Relaxed surfaces of HgOZr3 (Pm-3m)

Miller indices refer to the conventional cell with roughly a = 4.4 Å. A slab's termination, or an adsorbate's site, needn't be the most stable one. Unless it was free, the lattice is the bulk crystal's, which may come from another functional.

A (100) slab (4 Hg, 4 O and 12 Zr atoms), relaxed in PBEsol with the first 10 atoms held:
20
Lattice="4.4256 0 0 0 4.4256 0 0 0 30.4898" pbc="T T F"
Zr 2.213 0 11.926
Zr 0 2.213 11.926
O 2.213 2.213 11.926
Hg 0 0 14.138
Zr 2.213 2.213 14.138
Zr 2.213 0 16.351
Zr 0 2.213 16.351
O 2.213 2.213 16.351
Hg 0 0 18.564
Zr 2.213 2.213 18.564
O 2.213 2.213 7.354
Zr 2.213 0 7.648
Zr 0 2.213 7.648
Zr 2.213 2.213 9.702
Hg 0 0 9.77
Zr 2.213 0 20.765
Zr 0 2.213 20.765
O 2.213 2.213 20.786
Hg 0 0 22.833
Zr 2.213 2.213 22.969

A (111) slab (12 Hg, 12 O and 36 Zr atoms), relaxed in PBEsol:
60
Lattice="6.2588 0 0 0 10.8406 0 0 0 30.3309" pbc="T T F"
O 0 0.029 7.675
Zr 1.58 0.931 8.67
Zr 4.679 0.931 8.67
Zr 1.567 6.389 8.679
Zr 4.692 6.389 8.679
Zr 0 9.061 8.7
Hg 0 3.657 8.809
Zr 3.129 3.688 8.771
Hg 3.129 9.048 8.873
O 3.129 1.789 9.988
O 0 7.239 10.006
Hg 0 0.004 11.273
Zr 1.602 2.707 11.324
Zr 4.657 2.707 11.324
Zr 0 5.444 11.313
Hg 3.129 5.447 11.287
Zr 3.129 0.029 11.36
Zr 1.536 8.104 11.366
Zr 4.723 8.104 11.366
O 0 3.612 12.571
O 3.129 9.031 12.599
Zr 0 1.811 13.867
Hg 3.129 1.813 13.908
Zr 1.561 4.51 13.877
Zr 4.698 4.51 13.877
Hg 0 7.216 13.904
Zr 3.129 7.228 13.905
Zr 1.566 9.944 13.891
Zr 4.693 9.944 13.891
O 0 0.018 15.167
O 3.129 5.402 15.164
Hg 0 3.607 16.423
Zr 1.563 6.317 16.439
Zr 4.695 6.317 16.439
Zr 0 9.033 16.426
Hg 3.129 9.045 16.427
Zr 1.569 0.91 16.454
Zr 4.69 0.91 16.454
Zr 3.129 3.61 16.464
O 0 7.23 17.731
O 3.129 1.808 17.76
Zr 1.527 2.713 19.007
Zr 4.732 2.713 19.007
Zr 0 5.391 18.971
Zr 1.594 8.156 18.965
Zr 4.665 8.156 18.965
Hg 0 10.814 19.044
Zr 3.129 10.817 19.018
Hg 3.129 5.416 19.058
O 0 3.632 20.342
O 3.129 9.022 20.325
Hg 3.129 1.764 21.522
Hg 0 7.213 21.458
Zr 0 1.732 21.56
Zr 3.129 7.2 21.631
Zr 1.549 4.489 21.661
Zr 4.71 4.489 21.661
Zr 1.563 9.872 21.651
Zr 4.696 9.872 21.651
O 3.129 5.392 22.655

A (110) slab (5 Hg, 5 O and 15 Zr atoms), relaxed in PBEsol:
25
Lattice="4.4256 0 0 0 6.2588 0 0 0 30.647" pbc="T T F"
Zr 2.213 1.722 7.914
O 2.213 6.176 8.945
Zr 0 6.122 9.09
Hg 0 3.034 9.162
Zr 2.213 4.612 10.456
Zr 2.213 1.452 10.719
O 2.213 3.197 12.148
Zr 0 3.17 12.234
Hg 0 6.244 12.182
Zr 2.213 1.65 13.751
Zr 2.213 4.755 13.761
Zr 0 0.067 15.324
O 2.213 0.09 15.324
Hg 0 3.197 15.324
Zr 2.213 1.65 16.896
Zr 2.213 4.755 16.886
Zr 0 3.17 18.413
O 2.213 3.197 18.499
Hg 0 6.244 18.465
Zr 2.213 1.452 19.928
Zr 2.213 4.612 20.191
Hg 0 3.034 21.485
Zr 0 6.122 21.557
O 2.213 6.176 21.702
Zr 2.213 1.722 22.733

A (211) slab (6 Hg, 6 O and 18 Zr atoms), relaxed in PBEsol with the first 10 atoms held:
30
Lattice="6.2588 0 0 0 7.6654 0 0 0 24.9372" pbc="T T F"
Zr 1.565 2.555 11.114
Zr 4.694 2.555 11.114
O 0 1.278 12.017
Hg 0 5.11 12.017
Zr 3.129 5.11 12.017
Zr 1.565 0 12.92
Zr 4.694 0 12.92
Zr 0 2.555 13.824
Hg 3.129 2.555 13.824
O 3.129 6.388 13.824
Zr 1.611 0.384 7.917
Zr 4.648 0.384 7.917
Zr 3.129 2.975 8.186
O 0 6.491 8.233
Hg 0 2.759 8.511
Zr 1.538 5.257 9.228
Zr 4.721 5.257 9.228
O 3.129 3.876 10.139
Zr 0 7.605 10.274
Hg 3.129 0.015 10.371
Zr 1.534 5.099 14.699
Zr 4.725 5.099 14.699
Hg 0 0.024 15.607
O 0 3.745 15.646
Zr 3.129 7.563 15.744
Zr 1.539 2.443 16.624
Zr 4.72 2.443 16.624
Hg 3.129 4.885 17.212
Zr 0 5.129 17.246
O 3.129 1.313 17.276

A (221) slab (14 Hg, 14 O and 42 Zr atoms), relaxed in PBEsol:
70
Lattice="6.2588 0 0 0 18.7764 0 0 0 25.3265" pbc="T T F"
O 6.249 15.646 7.746
Zr 1.869 1.384 7.962
Zr 4.96 10.648 7.989
Hg 5.962 7.987 8.178
Zr 6.241 17.64 8.285
Hg 3.054 17.524 8.39
Zr 1.31 5.276 8.646
Zr 2.651 7.983 8.625
O 6.258 1.012 8.831
O 3.112 10.284 8.773
Zr 4.617 14.957 8.834
Zr 1.516 14.932 8.947
Zr 4.421 5.644 9.109
Zr 6.174 3.018 9.695
Zr 3.116 12.361 9.695
Hg 0.003 12.547 9.731
Hg 3.161 3.097 9.825
Zr 1.386 9.954 10.126
Zr 4.636 0.496 10.256
O 0.078 5.119 10.422
O 3.168 14.49 10.402
Zr 1.481 0.468 10.577
Zr 4.514 9.749 10.565
Zr 0.183 7.264 10.995
Hg 0.04 16.63 11.123
Zr 3.181 16.587 11.248
Hg 3.312 7.173 11.4
O 0.094 9.362 11.826
Zr 1.77 4.701 11.867
Zr 4.806 14.078 11.893
O 3.212 18.768 11.887
Zr 1.705 14.057 11.996
Zr 4.902 4.674 12.077
Zr 0.124 11.476 12.603
Hg 0.071 2.088 12.671
Zr 3.253 2.085 12.723
Hg 3.2 11.472 12.656
Zr 1.773 8.887 13.249
Zr 4.835 18.28 13.331
O 0.082 13.569 13.439
Zr 1.677 18.259 13.433
O 3.224 4.199 13.5
Zr 4.899 8.86 13.459
Hg 0.183 6.388 13.927
Zr 0.051 15.75 14.078
Hg 3.169 15.707 14.203
Zr 3.313 6.296 14.331
Zr 4.611 13.093 14.75
Zr 1.384 3.812 14.761
O 3.207 8.441 14.905
O 0.039 17.847 14.924
Zr 1.507 13.065 15.07
Zr 4.515 3.606 15.2
Hg 0.032 10.464 15.502
Hg 3.133 1.014 15.596
Zr 6.245 1.2 15.631
Zr 3.045 10.542 15.632
Zr 1.292 7.917 16.218
Zr 4.645 17.405 16.38
O 3.128 12.549 16.496
Zr 1.488 17.38 16.492
O 6.242 3.277 16.554
Zr 5.78 5.577 16.702
Zr 4.44 8.285 16.681
Hg 6.184 14.813 16.937
Zr 3.112 14.697 17.042
Hg 2.833 5.574 17.148
Zr 1.831 2.913 17.338
Zr 4.998 12.176 17.364
O 3.119 16.691 17.58
